Relaxed point defects in CdGeO3 (R-3)

Each is one defect in a periodic cell, named by the atoms that it adds and removes. Nearby atoms may have rearranged, and its site needn't be the most stable one. Unless it was free, the lattice is the bulk crystal's, which may come from another functional.

One O vacancy (Cd16Ge16O47, charge +2), loosely relaxed in r2SCAN:
79
Lattice="-5.1111 -8.8527 0 -10.2222 0 0 -5.1111 -2.9509 -10.0102" pbc="T T T"
Cd -15.282 -8.822 -9.575
Cd -7.741 -4.46 -9.62
Cd -10.161 -8.912 -9.468
Cd -12.757 -4.416 -9.518
O -17.319 -8.777 -8.694
O -14.363 -7.093 -8.573
O -9.271 -7.094 -8.576
O -11.742 -6.118 -8.589
O -9.668 -4.458 -8.578
O -14.762 -4.446 -8.57
O -6.822 -2.698 -8.604
O -11.815 -2.606 -8.626
O -14.338 -10.51 -8.543
O -12.169 -8.919 -8.547
O -6.62 -6.023 -8.544
O -9.152 -10.652 -8.171
Ge -5.318 -3.018 -7.675
Ge -12.751 -7.374 -7.619
Ge -7.661 -7.275 -7.616
Ge -10.227 -2.959 -7.618
Ge -17.713 -10.121 -7.539
Ge -12.836 -10.295 -7.376
Ge -15.282 -5.903 -7.397
Ge -10.24 -5.881 -7.407
O -8.185 -8.771 -6.459
O -10.861 -4.356 -6.459
O -11.198 -10.653 -6.417
O -16.353 -10.607 -6.421
O -13.375 -8.781 -6.423
O -11.245 -7.152 -6.438
O -16.35 -7.117 -6.44
O -13.692 -6.137 -6.445
O -8.622 -6.122 -6.44
O -8.732 -2.725 -6.417
O -5.518 -4.317 -6.35
Cd -10.208 -8.861 -5.544
Cd -15.359 -8.84 -5.459
Cd -7.632 -4.415 -5.493
Cd -12.745 -4.508 -5.382
Cd -12.78 -7.443 -4.505
Cd -7.676 -7.363 -4.497
Cd -10.175 -2.957 -4.477
Cd -5.165 -2.979 -4.381
O -4.137 -1.223 -3.657
O -11.74 -9.12 -3.581
O -6.62 -9.068 -3.586
O -9.669 -7.449 -3.618
O -6.705 -5.637 -3.574
O -9.191 -4.685 -3.586
O -4.073 -4.669 -3.552
O -12.214 -3.028 -3.639
O -7.148 -3.021 -3.579
O -9.266 -1.196 -3.554
O -14.752 -7.428 -3.527
O -11.855 -5.683 -3.545
Ge -2.545 -1.489 -2.664
Ge -10.22 -5.931 -2.635
Ge -5.123 -5.922 -2.578
Ge -7.67 -1.498 -2.592
Ge -15.332 -8.861 -2.375
Ge -10.218 -8.873 -2.435
Ge -12.777 -4.442 -2.374
Ge -7.679 -4.445 -2.388
O -8.61 -9.137 -1.498
O -3.143 -2.906 -1.481
O -11.264 -1.281 -1.457
O -13.731 -9.147 -1.391
O -10.75 -7.353 -1.447
O -5.658 -7.353 -1.362
O -13.827 -5.673 -1.385
O -8.705 -5.703 -1.444
O -11.165 -4.699 -1.448
O -6.08 -4.729 -1.421
O -8.238 -2.922 -1.419
O -6.127 -1.278 -1.448
Cd -12.727 -7.383 -0.632
Cd -7.683 -7.39 -0.517
Cd -5.135 -2.996 -0.5
Cd -10.221 -2.949 -0.498

One O vacancy (Cd16Ge16O47, charge +1, atomic moments summing to 0.6 μB), relaxed in r2SCAN:
79
Lattice="-5.1111 -8.8527 0 -10.2222 0 0 -5.1111 -2.9509 -10.0102" pbc="T T T"
Cd -7.709 -4.48 -9.585
Cd -10.17 -8.902 -9.485
Cd -15.32 -8.84 -9.55
Cd -12.763 -4.428 -9.515
O -14.321 -10.53 -8.559
O -17.335 -8.868 -8.619
O -12.175 -8.921 -8.562
O -14.363 -7.119 -8.573
O -9.269 -7.115 -8.568
O -11.736 -6.129 -8.587
O -6.623 -6.103 -8.561
O -14.771 -4.48 -8.585
O -9.65 -4.478 -8.576
O -11.811 -2.654 -8.592
O -6.798 -2.707 -8.61
O -9.18 -10.641 -8.32
Ge -5.278 -3.024 -7.68
Ge -12.752 -7.381 -7.614
Ge -7.667 -7.341 -7.605
Ge -10.208 -2.972 -7.612
Ge -12.814 -10.31 -7.391
Ge -17.776 -10.238 -7.445
Ge -15.301 -5.933 -7.401
Ge -10.233 -5.895 -7.395
O -11.173 -10.655 -6.435
O -16.273 -10.59 -6.421
O -13.348 -8.795 -6.425
O -8.216 -8.815 -6.422
O -16.353 -7.16 -6.435
O -11.241 -7.169 -6.443
O -8.616 -6.157 -6.432
O -13.693 -6.131 -6.445
O -10.839 -4.372 -6.447
O -5.615 -4.373 -6.407
O -8.701 -2.739 -6.429
Cd -12.893 -4.221 -5.589
Cd -10.234 -8.869 -5.51
Cd -7.652 -4.43 -5.476
Cd -15.317 -8.842 -5.443
Cd -7.673 -7.375 -4.499
Cd -12.765 -7.322 -4.523
Cd -10.216 -2.976 -4.498
Cd -5.121 -2.968 -4.463
O -11.762 -9.066 -3.576
O -6.623 -9.06 -3.565
O -9.663 -7.422 -3.596
O -11.814 -5.604 -3.591
O -6.704 -5.642 -3.562
O -9.169 -4.656 -3.576
O -4.079 -4.669 -3.56
O -12.221 -2.988 -3.611
O -7.095 -3.005 -3.568
O -4.158 -1.2 -3.61
O -14.741 -7.436 -3.535
O -9.277 -1.22 -3.546
Ge -10.223 -5.9 -2.628
Ge -5.107 -5.919 -2.584
Ge -7.664 -1.482 -2.604
Ge -2.555 -1.473 -2.633
Ge -15.33 -8.861 -2.371
Ge -10.228 -8.846 -2.418
Ge -12.773 -4.428 -2.415
Ge -7.66 -4.433 -2.384
O -8.621 -9.123 -1.463
O -3.144 -2.906 -1.464
O -13.731 -9.14 -1.395
O -10.776 -7.328 -1.44
O -5.66 -7.345 -1.377
O -13.803 -5.678 -1.412
O -8.706 -5.682 -1.435
O -11.172 -4.69 -1.44
O -6.066 -4.724 -1.412
O -8.223 -2.911 -1.419
O -11.266 -1.268 -1.432
O -6.135 -1.256 -1.443
Cd -12.748 -7.385 -0.559
Cd -7.681 -7.376 -0.51
Cd -10.212 -2.956 -0.508
Cd -5.129 -2.976 -0.5

One Cd vacancy (Cd15Ge16O48, charge -2), loosely relaxed in r2SCAN:
79
Lattice="-5.1111 -8.8527 0 -10.2222 0 0 -5.1111 -2.9509 -10.0102" pbc="T T T"
Cd -15.331 -8.854 -9.523
Cd -10.217 -8.799 -9.509
Cd -12.731 -4.458 -9.508
Cd -7.715 -4.451 -9.509
O -14.328 -10.571 -8.588
O -9.212 -10.522 -8.642
O -17.318 -8.863 -8.59
O -12.22 -8.925 -8.614
O -14.348 -7.124 -8.588
O -9.248 -7.063 -8.56
O -11.716 -6.166 -8.558
O -6.603 -6.125 -8.612
O -14.724 -4.466 -8.643
O -9.699 -4.477 -8.56
O -11.839 -2.655 -8.614
O -6.726 -2.718 -8.641
Ge -12.741 -7.415 -7.604
Ge -7.656 -7.333 -7.605
Ge -10.269 -2.969 -7.605
Ge -5.109 -2.955 -7.623
Ge -12.809 -10.361 -7.447
Ge -17.902 -10.281 -7.448
Ge -15.286 -5.912 -7.448
Ge -10.222 -5.901 -7.338
O -11.252 -10.66 -6.51
O -16.302 -10.573 -6.464
O -13.365 -8.837 -6.463
O -8.261 -8.759 -6.454
O -16.336 -7.157 -6.466
O -13.675 -6.18 -6.455
O -5.591 -4.42 -6.509
O -8.731 -2.775 -6.456
O -13.822 -2.634 -6.512
O -11.182 -7.273 -6.431
O -8.555 -6.052 -6.432
O -10.932 -4.388 -6.43
Cd -15.335 -8.854 -5.487
Cd -10.186 -9.194 -5.398
Cd -13.091 -4.292 -5.398
Cd -7.391 -4.224 -5.397
Cd -12.695 -7.352 -4.557
Cd -7.73 -7.322 -4.557
Cd -10.236 -3.036 -4.557
O -11.762 -9.064 -3.55
O -6.656 -9.034 -3.601
O -14.713 -7.424 -3.604
O -6.716 -5.655 -3.552
O -12.185 -2.987 -3.553
O -9.293 -1.247 -3.602
O -9.66 -7.421 -3.545
O -11.818 -5.626 -3.545
O -9.186 -4.661 -3.544
O -4.073 -4.627 -3.515
O -7.077 -3.013 -3.518
O -4.18 -1.213 -3.517
Ge -10.223 -5.906 -2.588
Ge -5.09 -5.889 -2.628
Ge -7.662 -1.508 -2.627
Ge -2.58 -1.469 -2.627
Ge -15.332 -8.851 -2.441
Ge -10.217 -8.868 -2.383
Ge -12.792 -4.421 -2.383
Ge -7.655 -4.413 -2.384
O -13.743 -9.146 -1.471
O -5.658 -7.335 -1.47
O -11.266 -1.232 -1.472
O -8.621 -9.122 -1.382
O -10.799 -7.337 -1.408
O -13.808 -5.68 -1.385
O -8.695 -5.685 -1.41
O -11.174 -4.693 -1.409
O -6.067 -4.723 -1.397
O -8.24 -2.911 -1.381
O -3.103 -2.898 -1.395
O -6.164 -1.239 -1.396
Cd -12.805 -7.416 -0.523
Cd -7.622 -7.381 -0.522
Cd -5.112 -2.953 -0.537
Cd -10.243 -2.912 -0.523

One Ge vacancy (Cd16Ge15O48, charge -4), loosely relaxed in r2SCAN:
79
Lattice="-5.1111 -8.8527 0 -10.2222 0 0 -5.1111 -2.9509 -10.0102" pbc="T T T"
Cd -15.332 -8.853 -9.509
Cd -10.255 -9.214 -9.3
Cd -7.333 -4.276 -9.301
Cd -13.076 -4.212 -9.294
O -11.86 -11.186 -8.768
O -19.095 -10.693 -8.768
O -15.047 -4.677 -8.764
O -17.252 -8.926 -8.553
O -12.224 -8.721 -8.587
O -6.779 -6.227 -8.58
O -11.663 -2.753 -8.585
O -14.307 -10.481 -8.549
O -14.438 -7.151 -8.548
O -9.385 -7.229 -8.549
O -11.794 -5.96 -8.549
O -9.483 -4.509 -8.549
Ge -7.718 -7.475 -7.621
Ge -12.831 -7.29 -7.62
Ge -10.118 -2.951 -7.621
Ge -17.881 -10.443 -7.409
Ge -12.679 -10.258 -7.409
Ge -15.441 -5.852 -7.407
Ge -10.221 -5.898 -7.418
O -8.263 -8.877 -6.46
O -13.777 -6.122 -6.459
O -8.632 -2.711 -6.46
O -16.197 -10.603 -6.446
O -13.387 -8.728 -6.443
O -16.417 -7.235 -6.445
O -11.312 -7.063 -6.416
O -8.669 -6.269 -6.415
O -10.687 -4.376 -6.414
O -11.29 -10.387 -6.292
O -5.803 -4.599 -6.278
O -13.568 -2.734 -6.292
Cd -15.332 -8.855 -5.545
Cd -10.219 -8.773 -5.513
Cd -12.713 -4.474 -5.514
Cd -7.742 -4.461 -5.518
Cd -5.11 -2.952 -4.938
Cd -12.812 -7.41 -4.551
Cd -7.617 -7.392 -4.552
Cd -10.231 -2.903 -4.552
O -6.637 -9.092 -3.583
O -14.773 -7.408 -3.585
O -9.624 -7.425 -3.6
O -11.839 -5.652 -3.598
O -9.197 -4.626 -3.599
O -4.11 -4.602 -3.567
O -7.037 -2.99 -3.57
O -4.179 -1.257 -3.567
O -9.251 -1.202 -3.583
O -11.762 -9.032 -3.521
O -6.741 -5.669 -3.521
O -12.158 -3.002 -3.523
Ge -10.221 -5.904 -2.641
Ge -5.112 -5.873 -2.581
Ge -7.638 -1.493 -2.581
Ge -2.579 -1.496 -2.581
Ge -15.332 -8.85 -2.406
Ge -10.215 -8.892 -2.411
Ge -12.816 -4.408 -2.411
Ge -7.633 -4.397 -2.412
O -13.727 -9.126 -1.45
O -8.619 -9.111 -1.454
O -10.764 -7.334 -1.463
O -5.681 -7.329 -1.45
O -13.798 -5.684 -1.453
O -8.712 -5.654 -1.465
O -11.189 -4.72 -1.463
O -8.248 -2.914 -1.451
O -11.257 -1.254 -1.451
O -6.064 -4.684 -1.41
O -3.139 -2.913 -1.408
O -6.131 -1.259 -1.411
Cd -12.718 -7.355 -0.514
Cd -7.717 -7.337 -0.516
Cd -10.231 -3.013 -0.512
Cd -5.114 -2.951 -0.408

One Ge vacancy (Cd16Ge15O48, charge -3, atomic moments summing to 0.9 μB), loosely relaxed in r2SCAN:
79
Lattice="-5.1111 -8.8527 0 -10.2222 0 0 -5.1111 -2.9509 -10.0102" pbc="T T T"
Cd -15.331 -8.853 -9.525
Cd -10.251 -9.172 -9.327
Cd -7.391 -4.298 -9.339
Cd -13.027 -4.24 -9.334
O -11.866 -11.225 -8.748
O -19.115 -10.677 -8.746
O -15.013 -4.66 -8.734
O -14.307 -10.485 -8.557
O -17.259 -8.922 -8.563
O -12.229 -8.744 -8.587
O -9.373 -7.218 -8.555
O -14.429 -7.134 -8.569
O -6.753 -6.218 -8.578
O -11.79 -5.977 -8.553
O -9.504 -4.506 -8.553
O -11.678 -2.738 -8.582
Ge -7.718 -7.461 -7.621
Ge -12.817 -7.298 -7.621
Ge -10.128 -2.956 -7.62
Ge -17.872 -10.421 -7.407
Ge -12.703 -10.266 -7.412
Ge -15.423 -5.878 -7.404
Ge -10.22 -5.9 -7.416
O -8.256 -8.866 -6.458
O -13.77 -6.132 -6.462
O -8.641 -2.715 -6.46
O -16.207 -10.6 -6.444
O -13.383 -8.738 -6.444
O -16.41 -7.222 -6.439
O -11.304 -7.078 -6.42
O -8.657 -6.252 -6.419
O -10.701 -4.377 -6.419
O -11.291 -10.418 -6.305
O -5.776 -4.579 -6.298
O -13.586 -2.723 -6.301
Cd -15.331 -8.855 -5.526
Cd -10.215 -8.782 -5.511
Cd -12.719 -4.474 -5.508
Cd -7.735 -4.451 -5.511
Cd -5.105 -2.945 -4.877
Cd -12.808 -7.408 -4.54
Cd -7.626 -7.392 -4.538
Cd -10.231 -2.908 -4.542
O -6.636 -9.091 -3.575
O -14.773 -7.41 -3.579
O -9.63 -7.427 -3.6
O -11.84 -5.647 -3.597
O -9.196 -4.628 -3.598
O -4.108 -4.605 -3.566
O -7.043 -2.993 -3.569
O -4.179 -1.251 -3.568
O -9.253 -1.201 -3.575
O -11.758 -9.043 -3.533
O -6.735 -5.66 -3.536
O -12.169 -2.999 -3.531
Ge -10.223 -5.905 -2.644
Ge -5.113 -5.875 -2.583
Ge -7.64 -1.493 -2.583
Ge -2.58 -1.493 -2.582
Ge -10.216 -8.888 -2.408
Ge -15.333 -8.849 -2.4
Ge -12.813 -4.408 -2.408
Ge -7.638 -4.401 -2.41
O -10.772 -7.332 -1.463
O -8.712 -5.661 -1.465
O -11.185 -4.715 -1.462
O -13.727 -9.127 -1.441
O -8.62 -9.112 -1.447
O -5.682 -7.328 -1.441
O -13.801 -5.682 -1.45
O -6.068 -4.689 -1.411
O -8.249 -2.913 -1.447
O -3.134 -2.91 -1.408
O -11.257 -1.255 -1.44
O -6.137 -1.256 -1.411
Cd -12.727 -7.356 -0.518
Cd -7.709 -7.342 -0.517
Cd -10.234 -3.003 -0.519
Cd -5.115 -2.953 -0.423

One interstitial O atom (Cd16Ge16O49, charge -2), loosely relaxed in r2SCAN:
81
Lattice="-5.1111 -8.8527 0 -10.2222 0 0 -5.1111 -2.9509 -10.0102" pbc="T T T"
Cd -10.295 -8.873 -9.478
Cd -12.722 -4.467 -9.52
Cd -15.334 -8.746 -9.433
Cd -7.597 -4.433 -9.361
O -11.828 -11.228 -8.845
O -16.858 -6.378 -8.764
O -9.2 -10.551 -8.615
O -14.387 -10.531 -8.561
O -17.33 -8.992 -8.558
O -12.289 -8.812 -8.596
O -9.3 -7.14 -8.558
O -14.387 -7.028 -8.507
O -11.708 -6.12 -8.544
O -14.609 -4.457 -8.464
O -9.656 -4.476 -8.542
O -11.849 -2.727 -8.533
Ge -5.223 -2.928 -7.753
Ge -7.665 -7.415 -7.666
Ge -12.784 -7.352 -7.596
Ge -10.248 -2.969 -7.57
Ge -12.836 -10.298 -7.469
Ge -17.931 -10.363 -7.381
Ge -10.21 -5.913 -7.351
O -6.48 -4.299 -7.417
Ge -15.383 -5.756 -7.191
O -11.234 -10.628 -6.517
O -16.396 -7.203 -6.469
O -16.333 -10.623 -6.386
O -13.355 -8.839 -6.417
O -8.266 -8.82 -6.436
O -11.199 -7.214 -6.421
O -13.609 -6.251 -6.382
O -8.587 -6.166 -6.44
O -10.846 -4.402 -6.393
O -13.906 -2.706 -6.449
O -8.723 -2.732 -6.44
O -5.194 -4.879 -5.552
Cd -15.328 -8.863 -5.5
Cd -10.232 -8.936 -5.508
Cd -7.483 -4.419 -5.489
Cd -12.917 -4.412 -5.442
Cd -7.648 -7.347 -4.564
Cd -12.742 -7.366 -4.522
Cd -10.194 -3.003 -4.515
Cd -5.082 -2.952 -4.496
O -11.718 -9.092 -3.578
O -14.718 -7.403 -3.552
O -9.261 -1.21 -3.571
O -4.125 -1.222 -3.553
O -6.624 -9.046 -3.543
O -9.612 -7.431 -3.546
O -11.817 -5.641 -3.51
O -9.163 -4.672 -3.546
O -12.158 -2.997 -3.518
O -7.084 -3.01 -3.544
O -6.74 -5.7 -3.416
O -4.038 -4.565 -3.353
Ge -10.208 -5.915 -2.576
Ge -7.657 -1.488 -2.602
Ge -2.509 -1.481 -2.559
Ge -5.075 -5.89 -2.55
Ge -10.197 -8.863 -2.389
Ge -15.304 -8.832 -2.391
Ge -12.739 -4.421 -2.291
Ge -7.657 -4.429 -2.349
O -13.69 -9.119 -1.439
O -8.613 -9.15 -1.41
O -10.774 -7.357 -1.416
O -5.634 -7.325 -1.408
O -8.717 -5.649 -1.368
O -11.124 -4.699 -1.393
O -6.053 -4.67 -1.359
O -8.252 -2.898 -1.414
O -6.12 -1.281 -1.436
O -11.2 -1.234 -1.408
O -13.776 -5.691 -1.316
O -3.053 -2.876 -1.347
Cd -7.688 -7.359 -0.599
Cd -12.742 -7.396 -0.444
Cd -10.207 -2.925 -0.375
Cd -5.038 -2.947 -0.443

One interstitial O atom (Cd16Ge16O49, charge -1, atomic moments summing to 0.9 μB), loosely relaxed in r2SCAN:
81
Lattice="-5.1111 -8.8527 0 -10.2222 0 0 -5.1111 -2.9509 -10.0102" pbc="T T T"
Cd -15.327 -8.786 -9.461
Cd -10.265 -8.85 -9.495
Cd -12.747 -4.46 -9.509
Cd -7.585 -4.434 -9.35
O -11.828 -11.309 -8.797
O -16.816 -6.3 -8.695
O -14.359 -10.532 -8.557
O -9.192 -10.544 -8.611
O -17.321 -8.967 -8.565
O -12.251 -8.839 -8.585
O -9.269 -7.122 -8.563
O -11.703 -6.118 -8.551
O -14.368 -7.058 -8.541
O -14.667 -4.467 -8.477
O -9.629 -4.471 -8.54
O -11.84 -2.721 -8.538
Ge -5.19 -2.908 -7.718
Ge -12.768 -7.359 -7.598
Ge -7.656 -7.417 -7.641
Ge -10.235 -2.961 -7.575
Ge -17.919 -10.359 -7.387
Ge -12.818 -10.301 -7.44
Ge -10.199 -5.908 -7.362
Ge -15.363 -5.85 -7.294
O -6.432 -4.262 -7.228
O -11.206 -10.599 -6.497
O -16.374 -7.223 -6.466
O -13.895 -2.729 -6.453
O -16.33 -10.623 -6.392
O -13.346 -8.818 -6.418
O -8.259 -8.827 -6.436
O -11.213 -7.188 -6.422
O -13.649 -6.223 -6.409
O -8.586 -6.184 -6.431
O -10.811 -4.396 -6.396
O -8.721 -2.709 -6.425
O -5.278 -4.847 -5.639
Cd -15.318 -8.881 -5.486
Cd -10.229 -8.895 -5.493
Cd -12.847 -4.411 -5.477
Cd -7.629 -4.422 -5.413
Cd -12.756 -7.37 -4.513
Cd -7.643 -7.381 -4.542
Cd -10.222 -2.974 -4.497
Cd -5.083 -2.919 -4.48
O -11.722 -9.085 -3.572
O -14.738 -7.417 -3.556
O -9.257 -1.216 -3.559
O -4.127 -1.204 -3.553
O -6.621 -9.068 -3.538
O -9.617 -7.422 -3.546
O -11.816 -5.636 -3.54
O -9.173 -4.647 -3.533
O -4.054 -4.618 -3.452
O -12.191 -2.998 -3.537
O -7.076 -3.012 -3.541
O -6.747 -5.693 -3.441
Ge -10.214 -5.911 -2.582
Ge -5.09 -5.902 -2.559
Ge -7.651 -1.485 -2.595
Ge -2.526 -1.482 -2.553
Ge -10.199 -8.856 -2.383
Ge -15.31 -8.845 -2.38
Ge -12.76 -4.428 -2.336
Ge -7.653 -4.428 -2.336
O -13.699 -9.124 -1.427
O -8.615 -9.146 -1.398
O -10.78 -7.347 -1.418
O -5.645 -7.332 -1.407
O -13.787 -5.691 -1.362
O -8.716 -5.655 -1.373
O -11.15 -4.706 -1.408
O -6.043 -4.674 -1.372
O -8.237 -2.898 -1.403
O -3.077 -2.897 -1.37
O -6.125 -1.268 -1.429
O -11.218 -1.247 -1.401
Cd -7.68 -7.366 -0.561
Cd -12.752 -7.39 -0.458
Cd -10.21 -2.952 -0.435
Cd -5.053 -2.93 -0.449

One interstitial Cd atom (Cd17Ge16O48, charge +2), loosely relaxed in r2SCAN:
81
Lattice="-5.1111 -8.8527 0 -10.2222 0 0 -5.1111 -2.9509 -10.0102" pbc="T T T"
Cd -10.246 -8.848 -9.546
Cd -7.658 -4.454 -9.546
Cd -12.757 -4.41 -9.546
Cd -15.332 -8.855 -9.355
O -9.194 -7.083 -8.713
O -11.76 -6.205 -8.714
O -9.71 -4.42 -8.714
O -14.305 -10.572 -8.55
O -9.225 -10.511 -8.55
O -12.206 -8.955 -8.57
O -17.332 -8.887 -8.553
O -14.361 -7.104 -8.552
O -6.585 -6.101 -8.569
O -14.707 -4.463 -8.554
O -11.872 -2.655 -8.568
O -6.731 -2.735 -8.552
Ge -10.222 -5.901 -7.706
Ge -12.754 -7.424 -7.637
Ge -7.642 -7.341 -7.637
Ge -10.27 -2.956 -7.636
Ge -5.11 -2.957 -7.613
Ge -12.797 -10.378 -7.389
Ge -17.92 -10.285 -7.388
Ge -15.28 -5.895 -7.39
O -11.131 -7.222 -6.578
O -8.624 -6.034 -6.579
O -10.914 -4.46 -6.577
O -11.245 -10.695 -6.394
O -16.315 -10.615 -6.426
O -13.322 -8.829 -6.426
O -8.253 -8.717 -6.418
O -16.363 -7.126 -6.428
O -13.643 -6.209 -6.42
O -5.566 -4.399 -6.393
O -8.773 -2.79 -6.42
O -13.855 -2.623 -6.395
Cd -15.333 -8.856 -5.571
Cd -10.237 -9.008 -5.533
Cd -7.527 -4.361 -5.531
Cd -12.906 -4.343 -5.53
Cd -10.22 -5.902 -5.005
Cd -7.538 -7.467 -4.479
Cd -12.915 -7.447 -4.479
Cd -10.209 -2.799 -4.478
Cd -5.11 -2.951 -4.441
O -6.587 -9.185 -3.616
O -11.671 -9.02 -3.589
O -14.877 -7.409 -3.617
O -6.802 -5.599 -3.59
O -4.082 -4.681 -3.581
O -12.192 -3.091 -3.591
O -7.12 -2.98 -3.584
O -4.128 -1.193 -3.583
O -9.198 -1.113 -3.616
O -9.532 -7.347 -3.434
O -11.821 -5.773 -3.435
O -9.314 -4.584 -3.432
Ge -5.164 -5.914 -2.621
Ge -2.523 -1.522 -2.621
Ge -7.646 -1.433 -2.621
Ge -15.333 -8.852 -2.397
Ge -10.174 -8.853 -2.374
Ge -12.802 -4.467 -2.374
Ge -7.691 -4.384 -2.373
Ge -10.224 -5.908 -2.305
O -13.713 -9.074 -1.458
O -5.737 -7.346 -1.457
O -6.084 -4.707 -1.459
O -3.112 -2.921 -1.457
O -11.219 -1.297 -1.459
O -6.139 -1.237 -1.459
O -8.572 -9.153 -1.442
O -13.859 -5.708 -1.442
O -8.238 -2.853 -1.439
O -10.736 -7.388 -1.297
O -8.685 -5.605 -1.298
O -11.251 -4.726 -1.297
Cd -5.113 -2.955 -0.657
Cd -12.787 -7.354 -0.463
Cd -7.687 -7.399 -0.464
Cd -10.198 -2.961 -0.465

One interstitial Ge atom (Cd16Ge17O48, charge +4), loosely relaxed in r2SCAN:
81
Lattice="-5.1111 -8.8527 0 -10.2222 0 0 -5.1111 -2.9509 -10.0102" pbc="T T T"
Cd -15.335 -8.85 -9.496
Cd -10.194 -8.864 -9.518
Cd -12.8 -4.446 -9.517
Cd -7.67 -4.4 -9.517
O -14.27 -10.512 -8.617
O -9.186 -10.549 -8.58
O -17.305 -8.939 -8.612
O -12.168 -8.883 -8.55
O -14.421 -7.101 -8.615
O -6.662 -6.101 -8.555
O -14.764 -4.475 -8.578
O -11.831 -2.719 -8.557
O -6.716 -2.68 -8.58
O -9.208 -7.089 -8.54
O -11.759 -6.185 -8.537
O -9.7 -4.426 -8.537
Ge -12.869 -7.407 -7.656
Ge -7.596 -7.441 -7.656
Ge -10.2 -2.852 -7.663
Ge -10.221 -5.901 -7.56
Ge -5.11 -2.951 -7.623
Ge -17.904 -10.339 -7.409
Ge -12.76 -10.334 -7.409
Ge -15.335 -5.887 -7.41
O -8.203 -8.769 -6.455
O -13.714 -6.222 -6.452
O -8.752 -2.719 -6.457
O -11.222 -10.668 -6.407
O -16.293 -10.628 -6.444
O -13.32 -8.8 -6.442
O -16.389 -7.136 -6.442
O -5.598 -4.389 -6.41
O -13.847 -2.655 -6.407
O -11.064 -7.096 -6.235
O -8.767 -6.037 -6.238
O -10.834 -4.583 -6.234
Cd -15.334 -8.854 -5.56
Cd -10.169 -9.019 -5.522
Cd -12.947 -4.392 -5.526
Cd -7.552 -4.298 -5.526
Ge -10.222 -5.903 -5.007
Cd -12.892 -7.511 -4.483
Cd -7.498 -7.416 -4.484
Cd -5.11 -2.954 -4.45
Cd -10.275 -2.787 -4.487
O -9.611 -7.224 -3.782
O -11.677 -5.77 -3.777
O -9.381 -4.71 -3.779
O -6.598 -9.153 -3.602
O -11.692 -9.09 -3.552
O -14.847 -7.419 -3.6
O -6.73 -5.587 -3.558
O -4.056 -4.671 -3.568
O -12.242 -3.039 -3.555
O -7.124 -3.008 -3.565
O -4.152 -1.18 -3.565
O -9.222 -1.139 -3.603
Ge -5.109 -5.922 -2.6
Ge -7.685 -1.474 -2.6
Ge -2.541 -1.469 -2.6
Ge -10.222 -5.909 -2.455
Ge -15.334 -8.857 -2.386
Ge -12.849 -4.367 -2.355
Ge -7.574 -4.402 -2.353
Ge -10.244 -8.959 -2.345
O -8.614 -9.09 -1.451
O -10.744 -7.383 -1.475
O -13.782 -5.709 -1.456
O -8.686 -5.624 -1.475
O -11.236 -4.721 -1.474
O -8.276 -2.927 -1.46
O -13.728 -9.128 -1.429
O -5.681 -7.334 -1.432
O -6.022 -4.708 -1.394
O -3.138 -2.87 -1.397
O -11.258 -1.26 -1.43
O -6.175 -1.297 -1.391
Cd -12.773 -7.408 -0.492
Cd -7.645 -7.362 -0.492
Cd -5.108 -2.959 -0.515
Cd -10.251 -2.947 -0.492

One interstitial Ge atom (Cd16Ge17O48, charge +2), loosely relaxed in r2SCAN:
81
Lattice="-5.1111 -8.8527 0 -10.2222 0 0 -5.1111 -2.9509 -10.0102" pbc="T T T"
Cd -10.245 -8.851 -9.544
Cd -7.655 -4.452 -9.545
Cd -12.76 -4.409 -9.544
Cd -15.333 -8.854 -9.362
O -9.2 -7.086 -8.702
O -11.758 -6.197 -8.7
O -9.703 -4.425 -8.703
O -14.302 -10.569 -8.554
O -9.222 -10.516 -8.551
O -12.206 -8.953 -8.57
O -17.332 -8.889 -8.557
O -14.361 -7.104 -8.553
O -6.586 -6.104 -8.571
O -14.71 -4.465 -8.555
O -11.868 -2.653 -8.573
O -6.729 -2.732 -8.553
Ge -10.221 -5.9 -7.693
Ge -12.759 -7.423 -7.636
Ge -7.639 -7.348 -7.638
Ge -5.11 -2.958 -7.611
Ge -10.266 -2.95 -7.639
Ge -12.794 -10.375 -7.388
Ge -17.919 -10.289 -7.388
Ge -15.282 -5.896 -7.388
O -11.136 -7.212 -6.56
O -8.632 -6.046 -6.561
O -10.901 -4.458 -6.564
O -11.239 -10.689 -6.396
O -16.312 -10.615 -6.428
O -13.321 -8.828 -6.425
O -8.251 -8.723 -6.421
O -16.364 -7.129 -6.428
O -13.648 -6.207 -6.42
O -5.576 -4.399 -6.395
O -8.768 -2.785 -6.422
O -13.851 -2.633 -6.397
Cd -15.332 -8.857 -5.565
Cd -10.235 -8.997 -5.533
Cd -7.54 -4.368 -5.53
Cd -12.893 -4.349 -5.529
Ge -10.221 -5.905 -4.999
Cd -7.549 -7.46 -4.482
Cd -12.904 -7.44 -4.48
Cd -10.209 -2.813 -4.482
Cd -5.111 -2.952 -4.446
O -6.591 -9.176 -3.615
O -11.676 -9.024 -3.589
O -14.868 -7.41 -3.615
O -6.797 -5.601 -3.589
O -4.08 -4.68 -3.582
O -12.193 -3.085 -3.589
O -7.122 -2.982 -3.585
O -4.131 -1.191 -3.585
O -9.205 -1.122 -3.614
O -9.548 -7.344 -3.455
O -11.812 -5.763 -3.449
O -9.309 -4.594 -3.444
Ge -5.161 -5.914 -2.622
Ge -2.525 -1.518 -2.624
Ge -7.65 -1.436 -2.622
Ge -15.334 -8.852 -2.4
Ge -10.181 -8.859 -2.374
Ge -12.806 -4.459 -2.372
Ge -7.686 -4.385 -2.372
Ge -10.225 -5.906 -2.312
O -13.715 -9.078 -1.457
O -5.733 -7.345 -1.456
O -6.083 -4.706 -1.457
O -3.115 -2.917 -1.454
O -11.223 -1.293 -1.459
O -6.142 -1.24 -1.457
O -8.576 -9.152 -1.443
O -13.858 -5.703 -1.439
O -8.237 -2.856 -1.438
O -10.741 -7.385 -1.31
O -8.686 -5.613 -1.309
O -11.246 -4.722 -1.305
Cd -5.114 -2.955 -0.645
Cd -12.789 -7.356 -0.466
Cd -7.683 -7.401 -0.464
Cd -10.199 -2.956 -0.466
